Relaxed structures: Im-3m Mo(100) on P42/mnm CrO2(100)

4 cells of Mo(100) on 3 of CrO2(100), with [01-1] along [010]; the film is strained by −1.1% and −1.8% in the plane and +1.1% along its normal. The learned potential PET-MAD placed the film on the substrate, for up to three pairs of terminations. DFT then relaxed up to 6 Å on each side of the interface, with the rest of the substrate held and the rest of the film rigid, and the same atoms of each slab alone.

The interface (Cr18Mo32O36), relaxed in r2SCAN+rVV10:
86
Lattice="0 4.4063 0 -8.7424 0 0 0 0 38.4" pbc="T T F"
O -5.828 1.333 6.563
O -2.914 1.333 6.563
O 0 1.333 6.563
Cr -7.285 2.203 7.433
Cr -4.371 2.203 7.433
Cr -1.457 2.203 7.433
O -5.828 3.073 8.303
O -2.914 3.073 8.303
O 0 3.073 8.303
O -7.285 0.87 8.766
O -4.371 0.87 8.766
O -1.457 0.87 8.766
Cr -5.828 0 9.636
Cr -2.914 0 9.636
Cr 0 0 9.636
O -7.285 3.537 10.506
O -4.371 3.537 10.506
O -1.457 3.537 10.506
O -5.828 1.333 10.97
O -2.914 1.333 10.97
O 0 1.333 10.97
Cr -7.285 2.203 11.839
Cr -4.371 2.203 11.839
Cr -1.457 2.203 11.839
O -5.828 3.073 12.709
O -2.914 3.073 12.709
O 0 3.073 12.709
O -7.285 0.87 13.173
O -4.371 0.87 13.173
O -1.457 0.87 13.173
Cr -5.829 4.398 14.022
Cr -2.914 4.402 14.02
Cr 0.001 4.398 14.022
O -7.285 3.53 14.9
O -4.369 3.532 14.892
O -1.46 3.532 14.892
O -5.828 1.309 15.403
O -2.914 1.317 15.406
O -0.001 1.309 15.403
Cr -7.285 2.207 16.207
Cr -4.373 2.221 16.195
Cr -1.455 2.221 16.195
O -5.82 3.065 17.116
O -2.914 3.103 17.124
O -0.009 3.065 17.116
O -7.285 0.924 17.72
O -4.388 0.971 17.709
O -1.441 0.971 17.709
Cr -2.914 0.017 18.314
Cr -8.733 4.373 18.346
Cr -5.837 4.373 18.346
O -7.285 3.419 19.415
O -4.245 3.772 19.64
O -1.584 3.772 19.64
Mo -2.916 2.667 21.032
Mo -7.288 2.543 21.078
Mo -5.029 0.436 21.164
Mo -0.804 0.438 21.164
Mo -7.287 0.399 22.641
Mo -2.916 0.478 22.614
Mo -5.113 2.643 22.626
Mo -0.719 2.644 22.627
Mo -7.287 2.649 24.247
Mo -2.916 2.661 24.239
Mo -5.115 0.429 24.257
Mo -0.717 0.429 24.257
Mo -7.287 0.436 25.785
Mo -2.916 0.443 25.775
Mo -5.098 2.641 25.78
Mo -0.734 2.641 25.78
Mo -5.102 0.438 27.402
Mo -0.73 0.438 27.402
Mo -7.287 2.641 27.402
Mo -2.916 2.641 27.402
Mo -7.287 0.438 28.956
Mo -2.915 0.438 28.956
Mo -5.101 2.641 28.956
Mo -0.73 2.641 28.956
Mo -5.098 0.436 30.629
Mo -0.727 0.436 30.629
Mo -7.284 2.64 30.629
Mo -2.913 2.64 30.629
Mo -7.277 0.439 32.02
Mo -2.906 0.439 32.02
Mo -5.092 2.642 32.02
Mo -0.72 2.642 32.02

The strained slab of Im-3m Mo(100) alone (Mo32), relaxed in r2SCAN+rVV10:
32
Lattice="0 4.4063 0 -8.7424 0 0 0 0 24" pbc="T T F"
Mo -5.087 0.342 6.647
Mo -1.009 0.342 6.569
Mo -7.316 2.546 6.647
Mo -2.65 2.547 6.569
Mo -7.274 0.343 7.99
Mo -5.126 2.546 7.99
Mo -2.961 0.343 8.072
Mo -0.697 2.546 8.072
Mo -5.121 0.343 9.694
Mo -0.724 0.343 9.672
Mo -7.28 2.546 9.694
Mo -2.935 2.546 9.671
Mo -7.296 0.343 11.206
Mo -2.925 0.343 11.215
Mo -5.105 2.547 11.206
Mo -0.734 2.546 11.215
Mo -5.108 0.343 12.831
Mo -0.736 0.343 12.831
Mo -7.293 2.546 12.831
Mo -2.922 2.546 12.831
Mo -7.293 0.344 14.385
Mo -2.921 0.344 14.385
Mo -5.107 2.547 14.385
Mo -0.736 2.547 14.385
Mo -5.104 0.342 16.057
Mo -0.733 0.342 16.057
Mo -7.29 2.546 16.057
Mo -2.919 2.546 16.057
Mo -7.283 0.345 17.449
Mo -2.912 0.345 17.449
Mo -5.098 2.548 17.449
Mo -0.727 2.548 17.449
